Relaxed structures from a DFT study of Ta at the coincidence interface of Mo(110) with Ti-terminated TiN(111)

They can include metastable forms and reference structures, such as a clean host or a free molecule. Learned potentials proposed many of the starting structures, and made any amorphous part.

A periodic cell (Mo83N39TaTi52), relaxed in r2SCAN with the first 40 atoms held:
175
Lattice="7.2762 2.5725 0 -1.819 12.8626 0 1.4082 1.3979 23.1221" pbc="T T T"
N 3.259 3.461 18.85
N 6.189 3.461 18.849
N 0.016 13.747 18.849
N 1.681 6.017 18.855
N 4.643 6.024 18.851
N 7.595 6.029 18.851
N 3.031 8.578 18.867
N 5.992 8.583 18.862
N 7.358 11.148 18.868
N 1.496 11.155 18.86
N 4.421 11.15 18.865
N 2.935 13.741 18.851
N 5.852 13.734 18.855
Ti 1.846 2.611 20.042
Ti 4.768 2.605 20.049
Ti 3.209 5.189 20.025
Ti 6.176 5.189 20.032
Ti 1.546 7.737 20.031
Ti 4.521 7.745 20.024
Ti 7.502 7.755 20.022
Ti 2.92 10.304 20.05
Ti 5.861 10.306 20.041
Ti -0.001 10.304 20.053
Ti 1.472 12.885 20.053
Ti 4.369 12.88 20.054
Ti 5.852 15.462 20.052
Mo 3.229 3.897 22.427
Mo 5.931 3.897 22.409
Mo 2.426 6.517 22.389
Mo 5.132 6.501 22.402
Mo 7.82 6.482 22.423
Mo 1.534 9.121 22.399
Mo 4.26 9.118 22.399
Mo 6.982 9.105 22.392
Mo 0.562 11.66 22.371
Mo 3.323 11.675 22.378
Mo 6.073 11.687 22.39
Mo -0.437 14.193 22.389
Mo 2.311 14.204 22.375
Mo 5.072 14.217 22.37
Mo 0.953 1.243 1.494
Mo 0.055 3.821 1.524
Mo 2.775 3.822 1.514
Mo 5.499 3.818 1.504
Mo 1.893 6.395 1.507
Mo 4.614 6.396 1.518
Mo 0.98 8.973 1.47
Mo 3.714 8.971 1.479
Mo 6.444 8.968 1.491
Mo 0.051 11.542 1.466
Mo 2.784 11.545 1.462
Mo 5.52 11.548 1.467
Mo 1.864 14.107 1.485
Mo 4.594 14.11 1.473
Mo 1.877 2.534 3.725
Mo 4.599 2.537 3.715
Mo 0.967 5.109 3.723
Mo 3.696 5.107 3.725
Mo 6.425 5.108 3.724
Mo 0.059 7.683 3.706
Mo 2.785 7.683 3.711
Mo 5.513 7.683 3.718
Mo -0.847 10.253 3.693
Mo 1.882 10.255 3.697
Mo 4.609 10.255 3.701
Mo 0.965 12.826 3.701
Mo 3.696 12.828 3.7
Mo 5.509 15.399 3.706
Mo 0.979 1.261 5.939
Mo 1.878 6.397 5.948
Mo 0.97 8.967 5.929
Mo 3.698 8.967 5.938
Mo 6.427 8.968 5.942
Mo 0.061 11.542 5.935
Mo 2.784 11.539 5.929
Mo 5.512 11.54 5.928
Mo 1.883 14.114 5.947
Mo 4.603 14.105 5.927
Mo 0.056 3.828 5.957
Mo 2.785 3.829 5.96
Mo 5.514 3.826 5.96
Mo 4.601 6.398 5.951
Mo 0.043 7.684 8.145
Mo -0.829 10.236 8.147
Mo 1.886 10.253 8.139
Mo 4.598 10.254 8.135
Mo 1.886 2.539 8.197
Mo 4.597 2.543 8.192
Mo 0.957 5.11 8.184
Mo 3.687 5.11 8.194
Mo 6.416 5.128 8.194
Mo 2.767 7.684 8.162
Mo 5.498 7.682 8.174
Mo 1.004 12.831 8.169
Mo 3.71 12.831 8.16
Ta 5.531 15.404 8.186
Mo 1.028 1.282 10.428
Mo 2.771 3.822 10.414
Mo 5.537 3.83 10.418
Mo 1.809 6.359 10.384
Mo 4.541 6.365 10.395
Mo 7.287 6.377 10.404
Mo 3.638 8.947 10.393
Mo 6.36 8.935 10.385
Mo 0.924 8.96 10.395
Mo 5.504 11.548 10.375
Mo 0.126 11.582 10.368
Mo 2.817 11.566 10.362
Mo 1.958 14.143 10.406
Mo 4.69 14.137 10.407
Ti 1.81 2.599 12.73
Ti 4.704 2.595 12.734
Ti 0.348 5.178 12.736
Ti 3.275 5.178 12.731
Ti 6.185 5.177 12.733
Ti 4.676 7.749 12.747
Ti 1.424 12.875 12.74
Ti 4.357 12.869 12.746
Ti 5.786 15.452 12.737
Ti 1.708 7.745 12.757
Ti 0.041 10.292 12.756
Ti 3.021 10.296 12.761
Ti 6.005 10.306 12.761
N 3.257 1.736 13.934
N 1.776 4.329 13.921
N 4.698 4.322 13.926
N 7.615 4.316 13.93
N 0.228 6.902 13.916
N 3.182 6.906 13.915
N 6.124 6.905 13.917
N 1.575 9.462 13.93
N 4.54 9.468 13.922
N 0.01 12.02 13.934
N 2.945 12.022 13.934
N 5.893 12.028 13.933
N 4.358 14.594 13.935
Ti 3.224 3.463 15.13
Ti 6.149 3.458 15.129
Ti 1.703 6.045 15.134
Ti 4.64 6.043 15.133
Ti 7.572 6.039 15.131
Ti 0.139 8.605 15.14
Ti 3.09 8.612 15.14
Ti 6.037 8.616 15.137
Ti 1.514 11.169 15.134
Ti 4.463 11.173 15.138
Ti -0.019 13.743 15.129
Ti 2.911 13.74 15.129
Ti 5.847 13.739 15.13
N 1.793 2.598 16.387
N 4.72 2.597 16.39
N 3.199 5.17 16.384
N 6.137 5.171 16.384
N 1.631 7.741 16.392
N 4.582 7.741 16.388
N 7.531 7.742 16.385
N 0.067 10.311 16.4
N 3.009 10.312 16.399
N 5.956 10.312 16.397
N 1.477 12.884 16.396
N 4.408 12.883 16.399
N 5.827 15.458 16.393
Ti 1.748 4.311 17.648
Ti 3.123 6.874 17.643
Ti 6.075 6.88 17.644
Ti 1.563 9.437 17.649
Ti 4.503 9.437 17.648
Ti 7.449 9.44 17.645
Ti 4.693 4.314 17.652
Ti 7.632 4.314 17.655
Ti 0.048 12.021 17.654
Ti 2.974 12.016 17.652
Ti 5.904 12.012 17.651
Ti 1.47 14.603 17.657
Ti 4.398 14.598 17.655

A periodic cell (Mo83N39TaTi52), relaxed in r2SCAN with the first 40 atoms held:
175
Lattice="7.2762 2.5725 0 -1.819 12.8626 0 1.4082 1.3979 23.1221" pbc="T T T"
N 3.259 3.461 18.85
N 6.189 3.461 18.849
N 0.016 13.747 18.849
N 1.681 6.017 18.855
N 4.643 6.024 18.851
N 7.595 6.029 18.851
N 3.031 8.578 18.867
N 5.992 8.583 18.862
N 7.358 11.148 18.868
N 1.496 11.155 18.86
N 4.421 11.15 18.865
N 2.935 13.741 18.851
N 5.852 13.734 18.855
Ti 1.846 2.611 20.042
Ti 4.768 2.605 20.049
Ti 3.209 5.189 20.025
Ti 6.176 5.189 20.032
Ti 1.546 7.737 20.031
Ti 4.521 7.745 20.024
Ti 7.502 7.755 20.022
Ti 2.92 10.304 20.05
Ti 5.861 10.306 20.041
Ti -0.001 10.304 20.053
Ti 1.472 12.885 20.053
Ti 4.369 12.88 20.054
Ti 5.852 15.462 20.052
Mo 3.229 3.897 22.427
Mo 5.931 3.897 22.409
Mo 2.426 6.517 22.389
Mo 5.132 6.501 22.402
Mo 7.82 6.482 22.423
Mo 1.534 9.121 22.399
Mo 4.26 9.118 22.399
Mo 6.982 9.105 22.392
Mo 0.562 11.66 22.371
Mo 3.323 11.675 22.378
Mo 6.073 11.687 22.39
Mo -0.437 14.193 22.389
Mo 2.311 14.204 22.375
Mo 5.072 14.217 22.37
Mo 0.953 1.243 1.496
Mo 0.055 3.823 1.521
Mo 2.774 3.821 1.516
Mo 5.5 3.818 1.504
Mo 1.894 6.396 1.506
Mo 4.613 6.394 1.521
Mo 0.979 8.974 1.471
Mo 3.713 8.971 1.478
Mo 6.444 8.969 1.492
Mo 0.05 11.541 1.464
Mo 2.784 11.547 1.465
Mo 5.52 11.547 1.465
Mo 1.863 14.106 1.483
Mo 4.594 14.11 1.472
Mo 1.874 2.536 3.72
Mo 4.602 2.535 3.713
Mo 0.965 5.11 3.722
Mo 3.695 5.109 3.724
Mo 6.426 5.106 3.728
Mo 0.059 7.683 3.705
Mo 2.784 7.683 3.712
Mo 5.512 7.684 3.718
Mo -0.849 10.255 3.695
Mo 1.88 10.255 3.697
Mo 4.608 10.256 3.701
Mo 0.963 12.828 3.706
Mo 3.697 12.826 3.695
Mo 5.511 15.398 3.708
Mo 5.522 3.834 5.944
Mo 1.874 6.398 5.945
Mo 0.966 8.969 5.933
Mo 3.697 8.969 5.937
Mo 6.426 8.97 5.942
Mo 0.057 11.538 5.934
Mo 2.783 11.541 5.93
Mo 5.515 11.542 5.927
Mo 1.875 14.105 5.934
Mo 4.611 14.113 5.942
Mo 0.97 1.252 5.954
Mo 0.054 3.83 5.956
Mo 2.782 3.827 5.96
Mo 4.604 6.401 5.952
Mo 0.043 7.685 8.146
Mo -0.836 10.255 8.149
Mo 1.879 10.255 8.136
Mo 4.599 10.257 8.135
Mo 1.862 2.54 8.195
Ta 4.616 2.539 8.194
Mo 0.95 5.112 8.187
Mo 3.679 5.129 8.19
Mo 6.426 5.109 8.196
Mo 2.768 7.685 8.16
Mo 5.499 7.685 8.174
Mo 0.979 12.832 8.171
Mo 3.719 12.811 8.159
Mo 5.548 15.402 8.181
Mo 1.02 1.27 10.415
Mo 2.771 3.815 10.415
Mo 5.537 3.842 10.432
Mo 1.806 6.361 10.389
Mo 4.54 6.367 10.393
Mo 7.288 6.38 10.405
Mo 3.638 8.949 10.392
Mo 6.359 8.938 10.386
Mo 0.922 8.963 10.391
Mo 0.125 11.573 10.367
Mo 2.818 11.567 10.359
Mo 5.501 11.551 10.379
Mo 1.95 14.13 10.423
Mo 4.689 14.152 10.388
Ti 1.808 2.599 12.734
Ti 4.706 2.594 12.735
Ti 0.348 5.178 12.736
Ti 3.275 5.18 12.733
Ti 6.187 5.175 12.73
Ti 4.677 7.749 12.745
Ti 1.423 12.874 12.737
Ti 4.359 12.867 12.748
Ti 5.788 15.452 12.736
Ti 1.709 7.744 12.757
Ti 0.042 10.293 12.757
Ti 3.021 10.296 12.761
Ti 6.006 10.306 12.762
N 3.257 1.736 13.934
N 1.777 4.328 13.921
N 4.698 4.322 13.926
N 7.616 4.314 13.931
N 0.229 6.902 13.916
N 3.182 6.906 13.914
N 6.123 6.905 13.917
N 1.575 9.462 13.93
N 4.54 9.468 13.922
N 0.01 12.019 13.934
N 2.946 12.022 13.934
N 5.894 12.027 13.933
N 4.36 14.593 13.934
Ti 3.224 3.463 15.13
Ti 6.15 3.458 15.13
Ti 1.703 6.044 15.135
Ti 4.641 6.043 15.133
Ti 7.572 6.039 15.131
Ti 0.139 8.606 15.141
Ti 3.091 8.611 15.139
Ti 6.038 8.616 15.136
Ti 1.515 11.169 15.134
Ti 4.464 11.173 15.138
Ti -0.019 13.742 15.129
Ti 2.911 13.74 15.129
Ti 5.847 13.739 15.131
N 1.793 2.598 16.387
N 4.72 2.596 16.39
N 3.199 5.17 16.384
N 6.137 5.17 16.384
N 1.631 7.74 16.392
N 4.582 7.741 16.388
N 7.531 7.741 16.385
N 0.067 10.311 16.4
N 3.009 10.312 16.399
N 5.956 10.312 16.397
N 1.478 12.883 16.396
N 4.408 12.883 16.399
N 5.827 15.457 16.393
Ti 1.748 4.311 17.649
Ti 3.122 6.874 17.643
Ti 6.075 6.879 17.644
Ti 1.563 9.437 17.65
Ti 4.503 9.437 17.647
Ti 7.449 9.441 17.645
Ti 4.693 4.314 17.652
Ti 7.632 4.314 17.655
Ti 0.048 12.02 17.654
Ti 2.974 12.016 17.653
Ti 5.904 12.012 17.651
Ti 1.47 14.603 17.656
Ti 4.398 14.598 17.655

A periodic cell (Mo83N39TaTi52), relaxed in r2SCAN with the first 40 atoms held:
175
Lattice="7.2762 2.5725 0 -1.819 12.8626 0 1.4082 1.3979 23.1221" pbc="T T T"
N 3.259 3.461 18.85
N 6.189 3.461 18.849
N 0.016 13.747 18.849
N 1.681 6.017 18.855
N 4.643 6.024 18.851
N 7.595 6.029 18.851
N 3.031 8.578 18.867
N 5.992 8.583 18.862
N 7.358 11.148 18.868
N 1.496 11.155 18.86
N 4.421 11.15 18.865
N 2.935 13.741 18.851
N 5.852 13.734 18.855
Ti 1.846 2.611 20.042
Ti 4.768 2.605 20.049
Ti 3.209 5.189 20.025
Ti 6.176 5.189 20.032
Ti 1.546 7.737 20.031
Ti 4.521 7.745 20.024
Ti 7.502 7.755 20.022
Ti 2.92 10.304 20.05
Ti 5.861 10.306 20.041
Ti -0.001 10.304 20.053
Ti 1.472 12.885 20.053
Ti 4.369 12.88 20.054
Ti 5.852 15.462 20.052
Mo 3.229 3.897 22.427
Mo 5.931 3.897 22.409
Mo 2.426 6.517 22.389
Mo 5.132 6.501 22.402
Mo 7.82 6.482 22.423
Mo 1.534 9.121 22.399
Mo 4.26 9.118 22.399
Mo 6.982 9.105 22.392
Mo 0.562 11.66 22.371
Mo 3.323 11.675 22.378
Mo 6.073 11.687 22.39
Mo -0.437 14.193 22.389
Mo 2.311 14.204 22.375
Mo 5.072 14.217 22.37
Mo 0.953 1.243 1.493
Mo 0.056 3.822 1.522
Mo 2.775 3.82 1.517
Mo 5.5 3.819 1.502
Mo 1.895 6.394 1.506
Mo 4.614 6.395 1.519
Mo 0.98 8.974 1.472
Mo 3.714 8.97 1.478
Mo 6.445 8.968 1.491
Mo 0.051 11.542 1.466
Mo 2.785 11.546 1.464
Mo 5.521 11.546 1.464
Mo 1.864 14.107 1.483
Mo 4.595 14.111 1.474
Mo 1.876 2.535 3.721
Mo 4.602 2.535 3.719
Mo 0.968 5.109 3.723
Mo 3.699 5.107 3.726
Mo 6.427 5.107 3.725
Mo 0.061 7.683 3.706
Mo 2.787 7.683 3.712
Mo 5.515 7.683 3.717
Mo -0.847 10.256 3.698
Mo 1.884 10.253 3.695
Mo 4.612 10.255 3.7
Mo 0.964 12.827 3.699
Mo 3.698 12.826 3.695
Mo 5.507 15.401 3.708
Mo 1.879 6.395 5.949
Mo 0.969 8.966 5.93
Mo 3.703 8.966 5.933
Mo 6.429 8.967 5.943
Mo 0.054 11.534 5.92
Mo 2.789 11.542 5.93
Mo 5.514 11.538 5.927
Mo 1.893 14.125 5.933
Mo 4.613 14.115 5.941
Mo 0.972 1.254 5.955
Mo 0.054 3.826 5.956
Mo 2.787 3.829 5.961
Mo 5.518 3.829 5.96
Mo 4.606 6.397 5.954
Mo 0.042 7.682 8.145
Mo 1.895 10.235 8.137
Mo -0.836 10.256 8.148
Mo 4.606 10.253 8.138
Mo 4.622 2.543 8.193
Mo 1.878 2.558 8.194
Mo 0.957 5.107 8.185
Mo 3.695 5.108 8.191
Mo 6.425 5.111 8.197
Mo 2.768 7.683 8.16
Mo 5.499 7.682 8.176
Ta 0.989 12.834 8.174
Mo 3.738 12.831 8.158
Mo 5.513 15.409 8.184
Mo 1.028 1.272 10.415
Mo 2.772 3.819 10.413
Mo 5.539 3.837 10.417
Mo 1.811 6.357 10.384
Mo 4.545 6.363 10.391
Mo 7.289 6.376 10.406
Mo 3.642 8.945 10.397
Mo 6.362 8.934 10.387
Mo 0.927 8.958 10.393
Mo 5.503 11.548 10.378
Mo 0.132 11.566 10.389
Mo 2.818 11.575 10.361
Mo 1.968 14.155 10.418
Mo 4.698 14.151 10.388
Ti 1.808 2.602 12.733
Ti 4.706 2.595 12.731
Ti 0.347 5.178 12.737
Ti 3.275 5.179 12.731
Ti 6.186 5.176 12.73
Ti 4.674 7.749 12.746
Ti 1.422 12.875 12.741
Ti 4.358 12.87 12.748
Ti 5.784 15.454 12.736
Ti 1.706 7.744 12.757
Ti 0.037 10.292 12.758
Ti 3.018 10.297 12.759
Ti 6.003 10.306 12.762
N 3.256 1.738 13.933
N 1.776 4.329 13.921
N 4.697 4.323 13.926
N 7.615 4.316 13.931
N 0.227 6.902 13.916
N 3.181 6.906 13.914
N 6.122 6.905 13.917
N 1.573 9.462 13.929
N 4.538 9.468 13.922
N 0.008 12.02 13.935
N 2.945 12.022 13.933
N 5.891 12.027 13.934
N 4.358 14.594 13.935
Ti 3.223 3.463 15.13
Ti 6.148 3.458 15.129
Ti 1.703 6.044 15.134
Ti 4.64 6.043 15.132
Ti 7.571 6.04 15.131
Ti 0.137 8.605 15.141
Ti 3.089 8.612 15.139
Ti 6.037 8.616 15.137
Ti 1.512 11.169 15.134
Ti 4.461 11.173 15.138
Ti -0.02 13.743 15.129
Ti 2.91 13.741 15.128
Ti 5.846 13.74 15.131
N 1.792 2.598 16.387
N 4.72 2.597 16.39
N 3.198 5.17 16.384
N 6.136 5.171 16.384
N 1.63 7.741 16.392
N 4.581 7.741 16.387
N 7.531 7.742 16.385
N 0.066 10.311 16.401
N 3.008 10.312 16.399
N 5.955 10.313 16.397
N 1.477 12.884 16.396
N 4.407 12.883 16.399
N 5.826 15.458 16.393
Ti 1.748 4.311 17.648
Ti 3.122 6.874 17.643
Ti 6.075 6.879 17.644
Ti 1.563 9.438 17.65
Ti 4.503 9.437 17.647
Ti 7.449 9.441 17.645
Ti 4.693 4.314 17.652
Ti 7.632 4.314 17.655
Ti 0.048 12.021 17.654
Ti 2.974 12.016 17.653
Ti 5.904 12.012 17.651
Ti 1.47 14.603 17.656
Ti 4.398 14.598 17.655

A periodic cell (Mo83N39TaTi52), relaxed in r2SCAN with the first 40 atoms held:
175
Lattice="7.2762 2.5725 0 -1.819 12.8626 0 1.4082 1.3979 23.1221" pbc="T T T"
N 3.259 3.461 18.85
N 6.189 3.461 18.849
N 0.016 13.747 18.849
N 1.681 6.017 18.855
N 4.643 6.024 18.851
N 7.595 6.029 18.851
N 3.031 8.578 18.867
N 5.992 8.583 18.862
N 7.358 11.148 18.868
N 1.496 11.155 18.86
N 4.421 11.15 18.865
N 2.935 13.741 18.851
N 5.852 13.734 18.855
Ti 1.846 2.611 20.042
Ti 4.768 2.605 20.049
Ti 3.209 5.189 20.025
Ti 6.176 5.189 20.032
Ti 1.546 7.737 20.031
Ti 4.521 7.745 20.024
Ti 7.502 7.755 20.022
Ti 2.92 10.304 20.05
Ti 5.861 10.306 20.041
Ti -0.001 10.304 20.053
Ti 1.472 12.885 20.053
Ti 4.369 12.88 20.054
Ti 5.852 15.462 20.052
Mo 3.229 3.897 22.427
Mo 5.931 3.897 22.409
Mo 2.426 6.517 22.389
Mo 5.132 6.501 22.402
Mo 7.82 6.482 22.423
Mo 1.534 9.121 22.399
Mo 4.26 9.118 22.399
Mo 6.982 9.105 22.392
Mo 0.562 11.66 22.371
Mo 3.323 11.675 22.378
Mo 6.073 11.687 22.39
Mo -0.437 14.193 22.389
Mo 2.311 14.204 22.375
Mo 5.072 14.217 22.37
Mo 0.953 1.243 1.494
Mo 0.055 3.822 1.523
Mo 2.775 3.821 1.516
Mo 5.5 3.818 1.506
Mo 1.893 6.394 1.508
Mo 4.614 6.396 1.518
Mo 0.979 8.974 1.47
Mo 3.713 8.972 1.479
Mo 6.444 8.97 1.491
Mo 0.05 11.543 1.467
Mo 2.784 11.546 1.463
Mo 5.52 11.548 1.466
Mo 1.864 14.106 1.482
Mo 4.594 14.11 1.471
Mo 1.878 2.535 3.719
Mo 4.604 2.534 3.715
Mo 0.965 5.111 3.721
Mo 3.697 5.108 3.728
Mo 6.425 5.109 3.724
Mo 0.058 7.684 3.706
Mo 2.785 7.684 3.712
Mo 5.511 7.684 3.717
Mo -0.85 10.255 3.695
Mo 1.88 10.256 3.697
Mo 4.608 10.256 3.7
Mo 0.965 12.826 3.701
Mo 3.696 12.828 3.697
Mo 5.51 15.4 3.713
Mo 0.964 1.243 5.94
Mo 2.792 3.835 5.945
Mo 1.878 6.401 5.946
Mo 0.967 8.971 5.933
Mo 3.698 8.971 5.937
Mo 6.424 8.972 5.938
Mo 0.058 11.54 5.935
Mo 2.787 11.543 5.929
Mo 5.512 11.544 5.931
Mo 1.884 14.113 5.949
Mo 4.61 14.11 5.941
Mo 0.053 3.827 5.956
Mo 5.515 3.825 5.959
Mo 4.604 6.402 5.951
Mo 0.045 7.686 8.144
Mo -0.841 10.257 8.147
Mo 1.882 10.258 8.136
Mo 4.601 10.258 8.137
Ta 1.881 2.538 8.198
Mo 4.636 2.536 8.191
Mo 0.945 5.131 8.183
Mo 3.69 5.11 8.193
Mo 6.403 5.111 8.194
Mo 2.771 7.688 8.159
Mo 5.494 7.688 8.176
Mo 0.99 12.813 8.169
Mo 3.714 12.831 8.161
Mo 5.526 15.404 8.182
Mo 1.013 1.258 10.431
Mo 2.77 3.829 10.431
Mo 5.532 3.83 10.418
Mo 1.807 6.364 10.386
Mo 4.543 6.37 10.394
Mo 7.29 6.372 10.406
Mo 6.359 8.94 10.39
Mo 0.924 8.966 10.39
Mo 3.64 8.952 10.393
Mo 0.129 11.576 10.366
Mo 2.82 11.57 10.362
Mo 5.503 11.554 10.374
Mo 1.954 14.145 10.406
Mo 4.691 14.144 10.387
Ti 1.81 2.598 12.735
Ti 4.708 2.593 12.735
Ti 0.348 5.178 12.737
Ti 3.277 5.177 12.732
Ti 6.184 5.175 12.733
Ti 4.675 7.748 12.746
Ti 1.424 12.872 12.74
Ti 4.359 12.868 12.746
Ti 5.787 15.451 12.732
Ti 1.709 7.744 12.755
Ti 0.042 10.292 12.757
Ti 3.021 10.296 12.762
Ti 6.006 10.306 12.762
N 3.258 1.735 13.934
N 1.777 4.328 13.922
N 4.699 4.321 13.927
N 7.616 4.315 13.931
N 0.228 6.902 13.916
N 3.182 6.906 13.915
N 6.123 6.905 13.916
N 1.575 9.461 13.929
N 4.54 9.468 13.922
N 0.01 12.019 13.935
N 2.946 12.022 13.934
N 5.893 12.027 13.933
N 4.359 14.593 13.935
Ti 3.224 3.462 15.131
Ti 6.15 3.457 15.13
Ti 1.704 6.044 15.134
Ti 4.641 6.042 15.132
Ti 7.572 6.039 15.131
Ti 0.14 8.604 15.141
Ti 3.091 8.611 15.139
Ti 6.037 8.615 15.137
Ti 1.515 11.168 15.135
Ti 4.463 11.173 15.138
Ti -0.019 13.742 15.129
Ti 2.911 13.739 15.129
Ti 5.848 13.739 15.13
N 1.793 2.598 16.387
N 4.72 2.596 16.39
N 3.199 5.169 16.384
N 6.137 5.17 16.384
N 1.631 7.74 16.393
N 4.582 7.741 16.388
N 7.531 7.741 16.385
N 0.067 10.311 16.4
N 3.009 10.312 16.399
N 5.956 10.312 16.397
N 1.478 12.883 16.396
N 4.408 12.883 16.399
N 5.827 15.457 16.393
Ti 1.748 4.311 17.648
Ti 3.122 6.874 17.642
Ti 6.075 6.879 17.644
Ti 1.563 9.437 17.65
Ti 4.503 9.437 17.647
Ti 7.449 9.441 17.645
Ti 4.693 4.314 17.652
Ti 7.632 4.314 17.655
Ti 0.048 12.02 17.654
Ti 2.974 12.016 17.653
Ti 5.904 12.012 17.652
Ti 1.47 14.602 17.657
Ti 4.398 14.598 17.655

A periodic cell (Mo83N39TaTi52), relaxed in r2SCAN with the first 40 atoms held:
175
Lattice="7.2762 2.5725 0 -1.819 12.8626 0 1.4082 1.3979 23.1221" pbc="T T T"
N 3.259 3.461 18.85
N 6.189 3.461 18.849
N 0.016 13.747 18.849
N 1.681 6.017 18.855
N 4.643 6.024 18.851
N 7.595 6.029 18.851
N 3.031 8.578 18.867
N 5.992 8.583 18.862
N 7.358 11.148 18.868
N 1.496 11.155 18.86
N 4.421 11.15 18.865
N 2.935 13.741 18.851
N 5.852 13.734 18.855
Ti 1.846 2.611 20.042
Ti 4.768 2.605 20.049
Ti 3.209 5.189 20.025
Ti 6.176 5.189 20.032
Ti 1.546 7.737 20.031
Ti 4.521 7.745 20.024
Ti 7.502 7.755 20.022
Ti 2.92 10.304 20.05
Ti 5.861 10.306 20.041
Ti -0.001 10.304 20.053
Ti 1.472 12.885 20.053
Ti 4.369 12.88 20.054
Ti 5.852 15.462 20.052
Mo 3.229 3.897 22.427
Mo 5.931 3.897 22.409
Mo 2.426 6.517 22.389
Mo 5.132 6.501 22.402
Mo 7.82 6.482 22.423
Mo 1.534 9.121 22.399
Mo 4.26 9.118 22.399
Mo 6.982 9.105 22.392
Mo 0.562 11.66 22.371
Mo 3.323 11.675 22.378
Mo 6.073 11.687 22.39
Mo -0.437 14.193 22.389
Mo 2.311 14.204 22.375
Mo 5.072 14.217 22.37
Mo 0.953 1.243 1.494
Mo 0.056 3.823 1.523
Mo 2.775 3.821 1.518
Mo 5.5 3.818 1.505
Mo 1.894 6.396 1.505
Mo 4.613 6.395 1.519
Mo 0.979 8.975 1.471
Mo 3.713 8.973 1.478
Mo 6.444 8.968 1.493
Mo 0.05 11.542 1.465
Mo 2.784 11.547 1.464
Mo 5.52 11.548 1.465
Mo 1.864 14.106 1.481
Mo 4.594 14.111 1.473
Mo 1.88 2.533 3.721
Mo 4.603 2.537 3.719
Mo 0.966 5.11 3.725
Mo 3.696 5.11 3.724
Mo 6.427 5.107 3.722
Mo 0.058 7.685 3.706
Mo 2.783 7.685 3.711
Mo 5.511 7.686 3.716
Mo -0.85 10.256 3.696
Mo 1.88 10.256 3.696
Mo 4.608 10.256 3.701
Mo 0.964 12.828 3.703
Mo 3.695 12.828 3.698
Mo 5.511 15.399 3.708
Mo 0.062 3.835 5.942
Mo 5.508 3.816 5.944
Mo 1.878 6.403 5.945
Mo 0.967 8.973 5.933
Mo 3.695 8.973 5.933
Mo 6.427 8.974 5.939
Mo 0.062 11.543 5.934
Mo 2.784 11.545 5.933
Mo 5.513 11.546 5.931
Mo 1.882 14.11 5.948
Mo 4.609 14.112 5.942
Mo 0.972 1.25 5.956
Mo 2.784 3.825 5.959
Mo 4.601 6.4 5.951
Mo 0.048 7.689 8.144
Mo -0.838 10.261 8.147
Mo 1.884 10.259 8.138
Mo 4.603 10.259 8.135
Mo 1.902 2.533 8.196
Mo 4.613 2.538 8.192
Mo 0.955 5.113 8.186
Mo 3.667 5.111 8.19
Ta 6.421 5.109 8.198
Mo 2.766 7.69 8.162
Mo 5.488 7.707 8.172
Mo 0.984 12.833 8.173
Mo 3.708 12.833 8.159
Mo 5.536 15.385 8.181
Mo 1.019 1.271 10.415
Mo 2.767 3.816 10.415
Mo 5.524 3.819 10.433
Mo 1.81 6.366 10.388
Mo 4.546 6.361 10.395
Mo 7.287 6.388 10.424
Mo 6.358 8.943 10.388
Mo 0.925 8.968 10.391
Mo 3.639 8.954 10.397
Mo 0.13 11.579 10.369
Mo 2.82 11.572 10.357
Mo 5.504 11.557 10.373
Mo 1.955 14.137 10.405
Mo 4.693 14.147 10.386
Ti 1.812 2.597 12.734
Ti 4.707 2.592 12.731
Ti 0.35 5.177 12.737
Ti 3.274 5.177 12.733
Ti 6.186 5.174 12.735
Ti 4.677 7.749 12.745
Ti 1.423 12.874 12.737
Ti 4.358 12.868 12.746
Ti 5.787 15.449 12.736
Ti 1.708 7.743 12.756
Ti 0.042 10.292 12.758
Ti 3.021 10.296 12.762
Ti 6.006 10.306 12.761
N 3.257 1.735 13.934
N 1.778 4.327 13.922
N 4.698 4.321 13.927
N 7.616 4.314 13.93
N 0.228 6.902 13.916
N 3.182 6.905 13.914
N 6.124 6.904 13.918
N 1.575 9.461 13.93
N 4.54 9.468 13.922
N 0.01 12.019 13.935
N 2.946 12.022 13.933
N 5.893 12.027 13.932
N 4.359 14.593 13.935
Ti 3.224 3.462 15.131
Ti 6.15 3.457 15.13
Ti 1.703 6.043 15.135
Ti 4.64 6.043 15.133
Ti 7.573 6.038 15.132
Ti 0.139 8.605 15.14
Ti 3.09 8.611 15.139
Ti 6.038 8.615 15.137
Ti 1.514 11.168 15.134
Ti 4.464 11.172 15.138
Ti -0.019 13.742 15.129
Ti 2.912 13.739 15.128
Ti 5.847 13.738 15.131
N 1.793 2.597 16.387
N 4.721 2.596 16.39
N 3.199 5.169 16.384
N 6.137 5.17 16.384
N 1.631 7.74 16.393
N 4.582 7.741 16.387
N 7.531 7.741 16.385
N 0.067 10.311 16.4
N 3.009 10.312 16.399
N 5.956 10.312 16.397
N 1.478 12.883 16.396
N 4.408 12.883 16.399
N 5.827 15.457 16.393
Ti 1.748 4.311 17.649
Ti 3.123 6.873 17.643
Ti 6.075 6.879 17.644
Ti 1.563 9.437 17.65
Ti 4.503 9.437 17.648
Ti 7.449 9.44 17.645
Ti 4.693 4.313 17.652
Ti 7.632 4.314 17.655
Ti 0.048 12.02 17.654
Ti 2.974 12.016 17.653
Ti 5.904 12.012 17.651
Ti 1.47 14.602 17.656
Ti 4.398 14.598 17.655
